Relaxed point defects in ZrAl2 (P63/mmc)

Each is one defect in a periodic cell, named by the atoms that it adds and removes. Nearby atoms may have rearranged, and its site needn't be the most stable one. Unless it was free, the lattice is the bulk crystal's, which may come from another functional.

One Zr vacancy (Al32Zr15), relaxed in r2SCAN:
47
Lattice="-5.2831 0 8.7281 -5.2831 0 -8.7281 5.2831 -9.1506 0" pbc="T T T"
Al -1.37 -8.404 -6.53
Al -2.679 -6.139 -6.537
Al -4 -3.79 -6.541
Al -5.283 -1.567 -6.534
Zr 0 -6.109 -5.034
Zr -2.642 -1.522 -4.911
Al -2.637 -4.573 -4.378
Al -5.283 0.001 -4.359
Zr -2.642 -7.618 -3.789
Zr -5.283 -3.058 -3.775
Al 0 -7.582 -2.177
Al -3.982 -5.351 -2.222
Al -1.283 -5.351 -2.203
Al 1.283 -5.351 -2.203
Al -2.632 -3.014 -2.193
Al -6.64 -0.784 -2.171
Al -3.926 -0.784 -2.171
Al -1.351 -0.79 -2.187
Zr 0 -3.055 -0.57
Zr -2.699 -7.59 -0.54
Zr 2.699 -7.59 -0.54
Zr -5.283 -3.127 -0.537
Al -2.595 -4.55 -0.003
Al 2.595 -4.55 -0.003
Al 0 -0.053 0
Al -5.283 -0.001 0.007
Zr 0 -6.094 0.564
Zr -7.929 -1.523 0.565
Zr -2.637 -1.523 0.565
Al -3.913 -8.404 2.198
Al -1.352 -8.372 2.191
Al 1.352 -8.372 2.191
Al -2.604 -6.139 2.191
Al -6.593 -3.757 2.192
Al -3.974 -3.757 2.192
Al -1.283 -3.79 2.187
Al -5.283 -1.56 2.193
Zr 0 -6.104 3.799
Zr -2.641 -1.522 3.818
Al -2.646 -4.573 4.35
Al -5.283 -0.006 4.368
Zr -2.642 -7.618 4.939
Zr -5.283 -3.058 4.895
Al 0 -7.598 6.511
Al -1.301 -5.351 6.506
Al -2.651 -3.014 6.535
Al -3.932 -0.79 6.541

One Al vacancy (Al31Zr16, net moment 2 μB), relaxed in r2SCAN:
47
Lattice="-5.2831 0 8.7281 -5.2831 0 -8.7281 5.2831 -9.1506 0" pbc="T T T"
Al -1.326 -8.388 -6.746
Al -5.283 -1.525 -6.743
Al -2.633 -6.151 -6.538
Al -3.998 -3.778 -6.539
Zr 0 -6.105 -4.943
Zr -2.64 -1.521 -4.93
Al -5.283 -0.004 -4.466
Al -2.651 -4.575 -4.364
Zr -2.64 -7.63 -3.798
Zr -5.283 -3.044 -3.814
Al 0 -7.6 -2.216
Al -3.998 -5.373 -2.19
Al -1.289 -5.361 -2.19
Al 1.289 -5.361 -2.19
Al -2.633 -3 -2.19
Al -6.642 -0.773 -2.214
Al -3.924 -0.773 -2.214
Al -1.326 -0.763 -1.982
Zr -2.585 -7.597 -0.578
Zr 2.585 -7.597 -0.578
Zr 0 -3.11 -0.573
Zr -5.283 -3.046 -0.574
Al -2.642 -4.575 0
Al 2.642 -4.575 0
Al -5.283 0 0
Zr 0 -6.105 0.574
Zr -5.283 -6.04 0.573
Zr -7.868 -1.553 0.578
Zr -2.698 -1.553 0.578
Al -3.957 -8.388 1.982
Al -1.359 -8.377 2.214
Al 1.359 -8.377 2.214
Al -2.65 -6.151 2.19
Al -6.572 -3.79 2.19
Al -3.994 -3.79 2.19
Al -1.285 -3.778 2.19
Al -5.283 -1.55 2.216
Zr 0 -6.106 3.814
Zr -2.643 -1.521 3.798
Al -2.632 -4.575 4.364
Al 0 -9.146 4.466
Zr -2.643 -7.63 4.93
Zr -5.283 -3.045 4.943
Al -1.285 -5.373 6.539
Al -2.65 -3 6.538
Al 0 -7.625 6.743
Al -3.957 -0.763 6.746
